Relaxed structures: Fdd2 Au2O3(100) on P21/c SrNb2O6(011)

4 cells of Au2O3(100) on 1 of SrNb2O6(011), with [001] along [100]; the film is strained by −0.1% and −4.1% in the plane and +1.6% along its normal. The learned potential PET-MAD placed the film on the substrate, for up to three pairs of terminations. DFT then relaxed up to 6 Å on each side of the interface, with the rest of the substrate held and the rest of the film rigid, and the same atoms of each slab alone.

The interface (72 Au, 32 Nb, 204 O and 16 Sr atoms), relaxed in r2SCAN+rVV10:
324
Lattice="7.6884 0 0 0.068 12.3395 0 0 0 57.6" pbc="T T F"
Sr 1.991 1.761 7.11
O 0.423 5.968 7.094
O 3.599 5.958 7.096
Sr 2.027 7.786 7.341
O 2.042 10.534 7.588
O 0.285 3.145 7.968
O 3.701 3.142 7.969
O 5.856 10.974 8.15
O 0.355 0.368 8.202
O 3.623 0.388 8.237
O 4.095 8.832 8.292
O 7.663 8.843 8.271
Nb 0.084 10.879 8.377
Nb 3.833 10.868 8.377
Nb 0.107 4.96 8.517
Nb 3.9 4.954 8.524
O 5.848 4.943 8.633
O 2.004 5.086 9.232
O 5.847 1.675 9.252
Nb 4.052 1.98 9.73
O 1.982 1.916 9.814
Nb 0.034 1.985 9.756
O 2.015 8.249 9.894
O 4.233 6.468 10.059
O 7.479 6.474 10.053
Nb 0.081 8.264 10.125
Nb 4.036 8.268 10.135
O 0.306 10.637 10.162
O 3.672 10.629 10.167
O 4.156 3.649 10.514
O 7.541 3.649 10.522
O 5.862 8.827 10.504
O 7.411 0.945 11.341
O 4.222 0.958 11.345
Sr 5.855 11.293 11.399
Sr 5.846 5.15 11.628
Sr 1.999 4.279 11.667
O 0.429 8.57 12.087
O 3.57 8.565 12.082
Sr 2.008 10.664 12.099
O 1.949 0.755 12.835
O 0.333 5.719 12.969
O 3.654 5.716 12.964
O 4.205 11.376 13.223
O 7.525 11.377 13.229
Nb 3.713 1.162 13.304
Nb 7.643 1.193 13.333
O 5.832 7.374 13.291
O 0.43 3.023 13.422
O 3.501 3.029 13.452
O 5.798 1.372 13.621
Nb 3.748 7.507 13.648
Nb 7.677 7.501 13.606
O 5.842 4.389 14.123
O 1.983 7.645 14.254
Nb 4.077 4.527 14.728
Nb 0.148 4.532 14.77
O 2.026 10.661 14.755
O 4.323 9.005 14.924
O 7.394 9.01 14.954
Nb 0.182 10.841 15.043
O 0.299 0.656 15.148
O 1.992 4.659 15.085
Nb 4.111 10.871 15.072
O 3.62 0.657 15.153
O 4.171 6.318 15.412
O 7.491 6.314 15.408
O 5.876 11.279 15.541
Sr 5.804 1.401 16.31
O 4.289 3.545 16.323
O 7.36 3.524 16.301
Sr 1.986 6.813 16.695
Sr 5.838 7.75 16.663
Sr 1.952 0.822 17.048
O 3.535 11.017 17.035
O 0.464 11.039 17.057
O 1.949 3.284 17.816
O 0.333 8.248 17.95
O 3.654 8.245 17.945
O 4.137 1.566 18.204
O 7.457 1.567 18.21
Nb 3.713 3.691 18.285
Nb 7.643 3.722 18.314
O 5.832 9.903 18.272
O 0.43 5.553 18.403
O 3.501 5.558 18.433
O 5.798 3.901 18.602
Nb 3.748 10.036 18.629
Nb 7.677 10.03 18.587
O 5.842 6.918 19.104
O 1.983 10.174 19.235
O 1.958 0.851 19.736
Nb 4.077 7.056 19.71
Nb 0.148 7.061 19.751
O 4.323 11.534 19.905
O 7.394 11.539 19.935
Nb 0.114 1.03 20.024
Nb 4.043 1.061 20.053
O 0.299 3.185 20.129
O 3.62 3.186 20.134
O 1.992 7.188 20.066
O 4.171 8.847 20.393
O 7.491 8.843 20.389
O 5.808 1.468 20.522
Sr 5.808 3.921 21.253
O 4.244 6.026 21.293
O 7.396 6.02 21.289
Sr 1.985 9.394 21.708
Sr 5.828 10.292 21.678
Sr 1.954 3.304 21.934
O 3.493 1.236 22
O 0.389 1.263 22.009
O 1.951 5.747 22.878
O 0.286 10.814 22.893
O 3.681 10.816 22.923
O 5.775 0.179 23.232
O 4.102 3.947 23.163
O 7.503 3.95 23.178
Nb 3.772 6.273 23.26
Nb 7.713 6.281 23.287
O 0.37 8.074 23.371
O 3.57 8.076 23.36
O 5.797 6.299 23.482
Nb 7.607 0.248 23.567
Nb 3.66 0.269 23.646
O 1.902 0.466 24.101
O 5.828 9.361 24.201
Nb 4.036 9.698 24.736
Nb 0.153 9.685 24.764
O 2.014 9.681 24.779
O 4.243 1.782 24.924
O 7.32 1.787 24.945
Nb 3.93 3.632 24.947
Nb 7.682 3.628 24.963
O 0.145 5.653 25.114
O 3.73 5.656 25.095
O 1.96 3.471 25.174
O 4.255 11.45 25.328
O 7.46 11.424 25.316
O 5.795 3.933 25.722
Sr 5.735 6.523 26.283
O 4.078 8.794 26.416
O 7.571 8.758 26.382
Sr 5.804 0.455 26.628
Au 2.663 9.329 27.778
Au 6.414 9.351 27.892
Au 0.506 3.286 28.096
Au 4.363 3.336 28.103
O 0.091 1.321 28.193
O 4.073 1.362 28.233
O 2.241 7.409 28.242
O 3.108 11.292 28.25
O 6.819 11.294 28.311
O 4.693 5.277 28.446
O 6.149 7.422 28.439
O 0.811 5.218 28.466
O 2.449 3.299 28.635
O 6.299 3.313 28.688
O 1.025 9.552 28.847
O 4.819 9.519 28.995
Au 2.817 1.652 29.807
Au 6.65 1.654 29.847
Au 1.135 7.87 29.858
Au 0.289 11.031 29.915
Au 2.047 4.855 29.968
Au 5.905 4.871 29.988
Au 4.942 7.854 29.989
Au 4.097 11.033 29.954
O 3.306 0.211 31.031
O 7.16 0.181 31.031
O 1.478 6.352 31.096
O 5.331 6.33 31.16
O 1.665 2.29 31.278
O 5.503 2.295 31.325
O 3.655 8.462 31.346
O 7.55 8.466 31.266
O 3.424 4.377 31.436
O 7.266 4.377 31.444
O 1.559 10.573 31.451
O 5.382 10.566 31.494
Au 3.917 5.935 32.57
Au 0.075 5.951 32.556
Au 2.02 12.135 32.552
Au 5.873 12.126 32.562
Au 2.937 2.863 32.677
Au 6.781 2.869 32.698
Au 1.06 9.046 32.689
Au 4.893 9.053 32.727
O 2.444 1.293 33.808
O 6.288 1.293 33.808
O 0.556 7.463 33.808
O 4.4 7.463 33.808
O 2.665 5.404 33.962
O 6.51 5.404 33.962
O 0.777 11.574 33.962
O 4.621 11.574 33.962
O 0.529 3.333 34.116
O 4.373 3.333 34.116
O 2.485 9.503 34.116
O 6.329 9.503 34.116
Au 1.013 1.751 35.228
Au 4.857 1.751 35.228
Au 2.969 7.921 35.228
Au 6.813 7.921 35.228
Au 0.068 4.837 35.377
Au 3.912 4.837 35.377
Au 2.024 11.006 35.377
Au 5.868 11.006 35.377
O 1.478 0.25 36.49
O 5.322 0.25 36.49
O 3.434 6.419 36.49
O 7.278 6.419 36.49
O 3.607 2.317 36.64
O 7.452 2.317 36.64
O 1.719 8.487 36.64
O 5.564 8.487 36.64
O 1.499 4.378 36.797
O 5.343 4.378 36.797
O 3.455 10.548 36.797
O 7.299 10.548 36.797
Au 1.998 5.96 37.907
Au 5.842 5.96 37.907
Au 0.109 12.13 37.907
Au 3.954 12.13 37.907
Au 1.018 2.876 38.053
Au 4.862 2.876 38.053
Au 2.974 9.046 38.053
Au 6.818 9.046 38.053
O 0.522 1.293 39.164
O 4.366 1.293 39.164
O 2.478 7.463 39.164
O 6.322 7.463 39.164
O 0.743 5.404 39.318
O 4.587 5.404 39.318
O 2.699 11.574 39.318
O 6.544 11.574 39.318
O 2.451 3.333 39.472
O 6.295 3.333 39.472
O 0.563 9.503 39.472
O 4.407 9.503 39.472
Au 2.935 1.751 40.584
Au 6.779 1.751 40.584
Au 1.047 7.921 40.584
Au 4.891 7.921 40.584
Au 1.99 4.837 40.733
Au 5.834 4.837 40.733
Au 0.102 11.006 40.733
Au 3.946 11.006 40.733
O 3.4 0.25 41.846
O 7.244 0.25 41.846
O 1.512 6.419 41.846
O 5.356 6.419 41.846
O 1.685 2.317 41.996
O 5.529 2.317 41.996
O 3.641 8.487 41.996
O 7.486 8.487 41.996
O 3.421 4.378 42.153
O 7.265 4.378 42.153
O 1.533 10.548 42.153
O 5.377 10.548 42.153
Au 0.075 5.96 43.263
Au 3.92 5.96 43.263
Au 2.031 12.13 43.263
Au 5.876 12.13 43.263
Au 2.94 2.876 43.409
Au 6.784 2.876 43.409
Au 1.052 9.046 43.409
Au 4.896 9.046 43.409
O 2.444 1.293 44.52
O 6.288 1.293 44.52
O 0.556 7.463 44.52
O 4.4 7.463 44.52
O 2.665 5.404 44.674
O 6.51 5.404 44.674
O 0.777 11.574 44.674
O 4.621 11.574 44.674
O 0.529 3.333 44.828
O 4.373 3.333 44.828
O 2.485 9.503 44.828
O 6.329 9.503 44.828
Au 1.007 1.758 45.953
Au 4.851 1.758 45.953
Au 2.963 7.928 45.953
Au 6.807 7.928 45.953
Au 0.086 4.855 46.07
Au 3.93 4.855 46.07
Au 2.042 11.025 46.07
Au 5.886 11.025 46.07
O 1.515 0.251 47.19
O 5.359 0.251 47.19
O 3.471 6.421 47.19
O 7.315 6.421 47.19
O 3.566 2.338 47.322
O 7.41 2.338 47.322
O 1.678 8.508 47.322
O 5.522 8.508 47.322
O 1.494 4.404 47.519
O 5.338 4.404 47.519
O 3.45 10.574 47.519
O 7.295 10.574 47.519
Au 2.093 5.916 48.649
Au 5.937 5.916 48.649
Au 0.205 12.086 48.649
Au 4.049 12.086 48.649
Au 0.937 2.98 48.77
Au 4.781 2.98 48.77
Au 2.893 9.15 48.77
Au 6.737 9.15 48.77
O 0.564 1.332 49.967
O 4.408 1.332 49.967
O 2.52 7.502 49.967
O 6.365 7.502 49.967
O 0.803 5.557 50.095
O 4.647 5.557 50.095
O 2.759 11.727 50.095
O 6.603 11.727 50.095
O 2.263 3.309 50.242
O 6.107 3.309 50.242
O 0.375 9.479 50.242
O 4.219 9.479 50.242
Au 2.486 1.34 50.5
Au 6.33 1.34 50.5
Au 0.598 7.51 50.5
Au 4.442 7.51 50.5

The strained slab of Fdd2 Au2O3(100) alone (72 Au and 108 O atoms), relaxed in r2SCAN+rVV10:
180
Lattice="7.6884 0 0 0.068 12.3395 0 0 0 35.84" pbc="T T F"
Au 0.545 3.256 6.789
Au 4.39 3.256 6.789
Au 2.502 9.425 6.789
Au 6.346 9.425 6.789
O 0.248 1.298 6.945
O 4.092 1.298 6.945
O 2.204 7.468 6.945
O 6.048 7.468 6.945
O 0.791 5.207 7.133
O 4.635 5.207 7.133
O 2.747 11.377 7.133
O 6.591 11.377 7.133
O 2.47 3.277 7.292
O 6.314 3.277 7.292
O 0.582 9.447 7.292
O 4.426 9.447 7.292
Au 2.83 1.631 8.471
Au 6.675 1.631 8.471
Au 0.942 7.801 8.471
Au 4.787 7.801 8.471
Au 2.062 4.865 8.598
Au 5.906 4.865 8.598
Au 0.174 11.035 8.598
Au 4.018 11.035 8.598
O 3.362 0.208 9.73
O 7.206 0.208 9.73
O 1.473 6.377 9.73
O 5.318 6.377 9.73
O 1.637 2.292 9.915
O 5.481 2.292 9.915
O 3.593 8.462 9.915
O 7.437 8.462 9.915
O 3.433 4.374 10.055
O 7.277 4.374 10.055
O 1.545 10.543 10.055
O 5.389 10.543 10.055
Au 0.062 5.94 11.17
Au 3.906 5.94 11.17
Au 2.018 12.109 11.17
Au 5.862 12.109 11.17
Au 2.915 2.862 11.292
Au 6.759 2.862 11.292
Au 1.027 9.032 11.292
Au 4.871 9.032 11.292
O 2.42 1.285 12.408
O 6.264 1.285 12.408
O 0.532 7.455 12.408
O 4.376 7.455 12.408
O 2.641 5.396 12.562
O 6.485 5.396 12.562
O 0.753 11.566 12.562
O 4.597 11.566 12.562
O 0.505 3.325 12.716
O 4.349 3.325 12.716
O 2.461 9.495 12.716
O 6.305 9.495 12.716
Au 0.989 1.743 13.828
Au 4.833 1.743 13.828
Au 2.945 7.913 13.828
Au 6.789 7.913 13.828
Au 0.043 4.829 13.977
Au 3.888 4.829 13.977
Au 2 10.998 13.977
Au 5.844 10.998 13.977
O 1.454 0.242 15.09
O 5.298 0.242 15.09
O 3.41 6.412 15.09
O 7.254 6.412 15.09
O 3.583 2.309 15.24
O 7.428 2.309 15.24
O 1.695 8.479 15.24
O 5.539 8.479 15.24
O 1.475 4.37 15.397
O 5.319 4.37 15.397
O 3.431 10.54 15.397
O 7.275 10.54 15.397
Au 1.973 5.953 16.507
Au 5.818 5.953 16.507
Au 0.085 12.122 16.507
Au 3.93 12.122 16.507
Au 0.994 2.869 16.653
Au 4.838 2.869 16.653
Au 2.95 9.038 16.653
Au 6.794 9.038 16.653
O 0.498 1.285 17.764
O 4.342 1.285 17.764
O 2.454 7.455 17.764
O 6.298 7.455 17.764
O 0.719 5.396 17.918
O 4.563 5.396 17.918
O 2.675 11.566 17.918
O 6.519 11.566 17.918
O 2.427 3.325 18.072
O 6.271 3.325 18.072
O 0.539 9.495 18.072
O 4.383 9.495 18.072
Au 2.911 1.743 19.184
Au 6.755 1.743 19.184
Au 1.023 7.913 19.184
Au 4.867 7.913 19.184
Au 1.966 4.829 19.333
Au 5.81 4.829 19.333
Au 0.077 10.998 19.333
Au 3.922 10.998 19.333
O 3.376 0.242 20.446
O 7.22 0.242 20.446
O 1.488 6.412 20.446
O 5.332 6.412 20.446
O 1.661 2.309 20.596
O 5.505 2.309 20.596
O 3.617 8.479 20.596
O 7.462 8.479 20.596
O 3.397 4.37 20.753
O 7.241 4.37 20.753
O 1.509 10.54 20.753
O 5.353 10.54 20.753
Au 0.051 5.953 21.863
Au 3.896 5.953 21.863
Au 2.007 12.122 21.863
Au 5.852 12.122 21.863
Au 2.916 2.869 22.009
Au 6.76 2.869 22.009
Au 1.028 9.038 22.009
Au 4.872 9.038 22.009
O 2.42 1.285 23.12
O 6.264 1.285 23.12
O 0.532 7.455 23.12
O 4.376 7.455 23.12
O 2.641 5.396 23.275
O 6.485 5.396 23.275
O 0.753 11.566 23.275
O 4.597 11.566 23.275
O 0.505 3.325 23.428
O 4.349 3.325 23.428
O 2.461 9.495 23.428
O 6.305 9.495 23.428
Au 0.983 1.75 24.553
Au 4.827 1.75 24.553
Au 2.939 7.92 24.553
Au 6.783 7.92 24.553
Au 0.062 4.847 24.67
Au 3.906 4.847 24.67
Au 2.018 11.017 24.67
Au 5.862 11.017 24.67
O 1.491 0.243 25.79
O 5.335 0.243 25.79
O 3.447 6.413 25.79
O 7.291 6.413 25.79
O 3.542 2.33 25.922
O 7.386 2.33 25.922
O 1.653 8.5 25.922
O 5.498 8.5 25.922
O 1.47 4.396 26.119
O 5.314 4.396 26.119
O 3.426 10.566 26.119
O 7.271 10.566 26.119
Au 2.069 5.908 27.249
Au 5.913 5.908 27.249
Au 0.181 12.078 27.249
Au 4.025 12.078 27.249
Au 0.913 2.972 27.37
Au 4.757 2.972 27.37
Au 2.869 9.142 27.37
Au 6.713 9.142 27.37
O 0.54 1.324 28.567
O 4.384 1.324 28.567
O 2.496 7.494 28.567
O 6.341 7.494 28.567
O 0.778 5.549 28.695
O 4.623 5.549 28.695
O 2.734 11.719 28.695
O 6.579 11.719 28.695
O 2.239 3.301 28.842
O 6.083 3.301 28.842
O 0.351 9.471 28.842
O 4.195 9.471 28.842
Au 2.462 1.332 29.1
Au 6.306 1.332 29.1
Au 0.574 7.502 29.1
Au 4.418 7.502 29.1

The interface (72 Au, 32 Nb, 204 O and 16 Sr atoms), relaxed in r2SCAN+rVV10:
324
Lattice="7.6884 0 0 0.068 12.3395 0 0 0 57.6" pbc="T T F"
Sr 5.852 2.685 7.091
O 3.548 5.989 7.138
O 0.457 5.996 7.15
Sr 2.015 7.868 7.341
O 2.014 10.557 7.675
O 0.277 3.164 8.013
O 3.728 3.166 8.011
O 5.855 11.012 8.123
O 4.09 8.848 8.311
O 7.626 8.851 8.303
O 0.28 0.423 8.388
O 3.631 0.425 8.413
O 5.845 4.806 8.386
Nb 0.127 10.934 8.412
Nb 3.847 10.937 8.416
Nb 0.146 4.992 8.578
Nb 3.846 4.99 8.573
O 5.824 1.787 9.243
O 2.001 5.1 9.311
Nb 0.125 2.006 9.796
Nb 3.98 2.013 9.793
O 2.005 8.199 9.897
O 4.329 6.471 10.018
O 7.382 6.472 10.028
O 1.997 2.018 10.106
Nb 0.076 8.268 10.118
Nb 4.057 8.282 10.127
O 0.316 10.611 10.197
O 3.693 10.611 10.205
O 4.153 3.711 10.537
O 7.526 3.698 10.527
O 5.856 8.841 10.534
O 4.259 0.98 11.382
O 7.381 0.97 11.36
Sr 5.862 11.292 11.428
Sr 1.992 4.251 11.725
Sr 5.845 5.147 11.694
O 3.563 8.536 12.092
O 0.425 8.552 12.103
Sr 2.012 10.64 12.128
O 1.949 0.755 12.861
O 0.333 5.719 12.995
O 3.654 5.716 12.99
O 4.205 11.376 13.249
Nb 3.713 1.162 13.33
O 5.832 7.374 13.317
O 7.525 11.377 13.255
Nb 7.643 1.193 13.359
O 0.43 3.023 13.448
O 3.501 3.029 13.478
O 5.798 1.372 13.647
Nb 7.677 7.501 13.632
Nb 3.748 7.507 13.674
O 5.842 4.389 14.149
O 1.983 7.645 14.28
Nb 0.148 4.532 14.796
Nb 4.077 4.527 14.754
O 2.026 10.661 14.781
O 4.323 9.005 14.95
O 7.394 9.01 14.98
O 1.992 4.659 15.111
Nb 0.182 10.841 15.069
Nb 4.111 10.871 15.098
O 0.299 0.656 15.174
O 3.62 0.657 15.179
O 4.171 6.318 15.438
O 7.491 6.314 15.434
O 5.876 11.279 15.567
Sr 5.804 1.401 16.336
O 4.289 3.545 16.349
O 7.36 3.524 16.327
Sr 1.986 6.813 16.721
Sr 5.838 7.75 16.689
Sr 1.952 0.822 17.074
O 0.464 11.039 17.083
O 3.535 11.017 17.061
O 1.949 3.284 17.842
O 0.333 8.248 17.976
O 3.654 8.245 17.972
O 4.137 1.566 18.23
O 7.457 1.567 18.236
Nb 3.713 3.691 18.311
Nb 7.643 3.722 18.34
O 5.832 9.903 18.298
O 0.43 5.553 18.429
O 3.501 5.558 18.459
O 5.798 3.901 18.628
Nb 7.677 10.03 18.613
Nb 3.748 10.036 18.655
O 5.842 6.918 19.13
O 1.983 10.174 19.261
Nb 4.077 7.056 19.735
O 1.958 0.851 19.762
Nb 0.148 7.061 19.777
O 4.323 11.534 19.931
O 7.394 11.539 19.961
Nb 0.114 1.03 20.05
Nb 4.043 1.061 20.079
O 1.992 7.188 20.092
O 0.299 3.185 20.155
O 3.62 3.186 20.161
O 4.171 8.847 20.419
O 7.491 8.843 20.415
O 5.808 1.468 20.548
Sr 5.81 3.935 21.292
O 4.249 6.038 21.321
O 7.398 6.022 21.311
Sr 1.983 9.41 21.738
Sr 5.828 10.273 21.703
O 3.475 1.241 22.019
O 0.381 1.267 22.045
Sr 1.957 3.327 21.956
O 1.954 5.783 22.895
O 0.26 10.845 22.922
O 3.701 10.822 22.944
O 4.093 3.974 23.197
O 7.529 3.978 23.218
O 5.748 0.206 23.281
Nb 3.771 6.302 23.299
Nb 7.716 6.312 23.313
O 0.354 8.117 23.376
O 3.574 8.11 23.4
O 5.804 6.326 23.506
Nb 3.715 0.271 23.645
Nb 7.586 0.282 23.614
O 1.914 0.454 24.14
O 5.819 9.458 24.261
Nb 0.117 9.711 24.781
O 1.995 9.693 24.833
Nb 4.005 9.718 24.806
O 4.127 1.809 24.934
O 7.483 1.813 24.971
Nb 3.953 3.652 24.989
Nb 7.7 3.667 25.009
O 0.173 5.706 25.131
O 3.733 5.697 25.117
O 1.977 3.514 25.326
O 4.036 11.466 25.406
O 7.612 11.47 25.367
O 5.818 3.95 25.696
Sr 5.753 6.514 26.327
O 4.055 8.709 26.432
O 7.559 8.75 26.389
Sr 1.789 0.194 26.625
Au 2.61 9.139 27.807
Au 6.393 9.349 27.89
Au 0.47 3.238 28.129
Au 4.321 3.186 28.07
O 2.961 11.134 28.212
O 6.998 11.256 28.173
O 3.896 1.24 28.314
O 4.722 5.141 28.273
O 0.75 5.186 28.347
O 0.311 1.254 28.434
O 2.292 7.244 28.452
O 6.14 7.395 28.532
O 2.405 3.22 28.628
O 6.245 3.103 28.676
O 0.961 9.328 28.864
O 4.764 9.415 28.985
Au 0.382 10.919 29.844
Au 2.814 1.61 29.943
Au 2.063 4.807 29.857
Au 5.925 4.762 29.855
Au 4.111 10.972 29.884
Au 6.725 1.535 29.951
Au 1.156 7.749 30.012
Au 4.979 7.793 30.076
O 7.348 0.033 31.054
O 3.429 0.112 31.064
O 5.444 6.186 31.123
O 1.585 6.193 31.152
O 3.28 4.129 31.272
O 7.123 4.123 31.287
O 1.505 2.085 31.448
O 5.376 2.057 31.413
O 1.478 10.351 31.404
O 5.268 10.449 31.398
O 3.562 8.244 31.474
O 7.422 8.236 31.451
Au 4.858 0.522 32.549
Au 6.863 6.669 32.549
Au 1.027 0.51 32.552
Au 3.011 6.671 32.561
Au 2.015 3.593 32.686
Au 5.863 3.58 32.685
Au 0.15 9.76 32.703
Au 3.982 9.777 32.71
O 2.503 5.178 33.803
O 6.348 5.178 33.803
O 0.615 11.348 33.803
O 4.459 11.348 33.803
O 2.282 1.067 33.957
O 6.127 1.067 33.957
O 0.394 7.237 33.957
O 4.238 7.237 33.957
O 0.575 3.138 34.111
O 4.419 3.138 34.111
O 2.531 9.308 34.111
O 6.375 9.308 34.111
Au 0.091 4.72 35.223
Au 3.935 4.72 35.223
Au 2.047 10.89 35.223
Au 5.891 10.89 35.223
Au 1.036 1.635 35.372
Au 4.88 1.635 35.372
Au 2.992 7.804 35.372
Au 6.836 7.804 35.372
O 1.514 0.052 36.485
O 5.358 0.052 36.485
O 3.47 6.221 36.485
O 7.314 6.221 36.485
O 1.34 4.154 36.635
O 5.184 4.154 36.635
O 3.296 10.324 36.635
O 7.14 10.324 36.635
O 3.449 2.093 36.792
O 7.293 2.093 36.792
O 1.561 8.263 36.792
O 5.405 8.263 36.792
Au 2.95 0.511 37.902
Au 6.794 0.511 37.902
Au 1.062 6.68 37.902
Au 4.906 6.68 37.902
Au 0.086 3.595 38.048
Au 3.93 3.595 38.048
Au 2.042 9.764 38.048
Au 5.886 9.764 38.048
O 0.581 5.178 39.159
O 4.426 5.178 39.159
O 2.537 11.348 39.159
O 6.382 11.348 39.159
O 0.36 1.067 39.313
O 4.204 1.067 39.313
O 2.316 7.237 39.313
O 6.16 7.237 39.313
O 2.497 3.138 39.467
O 6.341 3.138 39.467
O 0.609 9.308 39.467
O 4.453 9.308 39.467
Au 2.013 4.72 40.579
Au 5.857 4.72 40.579
Au 0.125 10.89 40.579
Au 3.969 10.89 40.579
Au 2.958 1.635 40.728
Au 6.802 1.635 40.728
Au 1.07 7.804 40.728
Au 4.914 7.804 40.728
O 3.436 0.052 41.841
O 7.28 0.052 41.841
O 1.548 6.221 41.841
O 5.392 6.221 41.841
O 3.262 4.154 41.991
O 7.106 4.154 41.991
O 1.374 10.324 41.991
O 5.218 10.324 41.991
O 1.527 2.093 42.148
O 5.371 2.093 42.148
O 3.483 8.263 42.148
O 7.327 8.263 42.148
Au 1.028 0.511 43.258
Au 4.872 0.511 43.258
Au 2.984 6.68 43.258
Au 6.828 6.68 43.258
Au 2.008 3.595 43.404
Au 5.852 3.595 43.404
Au 0.12 9.764 43.404
Au 3.964 9.764 43.404
O 2.503 5.178 44.515
O 6.348 5.178 44.515
O 0.615 11.348 44.515
O 4.459 11.348 44.515
O 2.282 1.067 44.67
O 6.127 1.067 44.67
O 0.394 7.237 44.67
O 4.238 7.237 44.67
O 0.575 3.138 44.824
O 4.419 3.138 44.824
O 2.531 9.308 44.824
O 6.375 9.308 44.824
Au 0.096 4.713 45.948
Au 3.941 4.713 45.948
Au 2.053 10.883 45.948
Au 5.897 10.883 45.948
Au 1.018 1.616 46.065
Au 4.862 1.616 46.065
Au 2.974 7.786 46.065
Au 6.818 7.786 46.065
O 1.477 0.05 47.185
O 5.321 0.05 47.185
O 3.433 6.22 47.185
O 7.277 6.22 47.185
O 1.382 4.133 47.317
O 5.226 4.133 47.317
O 3.338 10.303 47.317
O 7.182 10.303 47.317
O 3.453 2.067 47.514
O 7.298 2.067 47.514
O 1.565 8.237 47.514
O 5.41 8.237 47.514
Au 2.855 0.555 48.644
Au 6.699 0.555 48.644
Au 0.967 6.725 48.644
Au 4.811 6.725 48.644
Au 0.166 3.491 48.765
Au 4.011 3.491 48.765
Au 2.122 9.661 48.765
Au 5.967 9.661 48.765
O 0.539 5.139 49.962
O 4.383 5.139 49.962
O 2.495 11.309 49.962
O 6.339 11.309 49.962
O 0.301 0.914 50.09
O 4.145 0.914 50.09
O 2.257 7.084 50.09
O 6.101 7.084 50.09
O 2.684 3.162 50.237
O 6.529 3.162 50.237
O 0.796 9.332 50.237
O 4.641 9.332 50.237
Au 2.462 5.131 50.495
Au 6.306 5.131 50.495
Au 0.574 11.301 50.495
Au 4.418 11.301 50.495
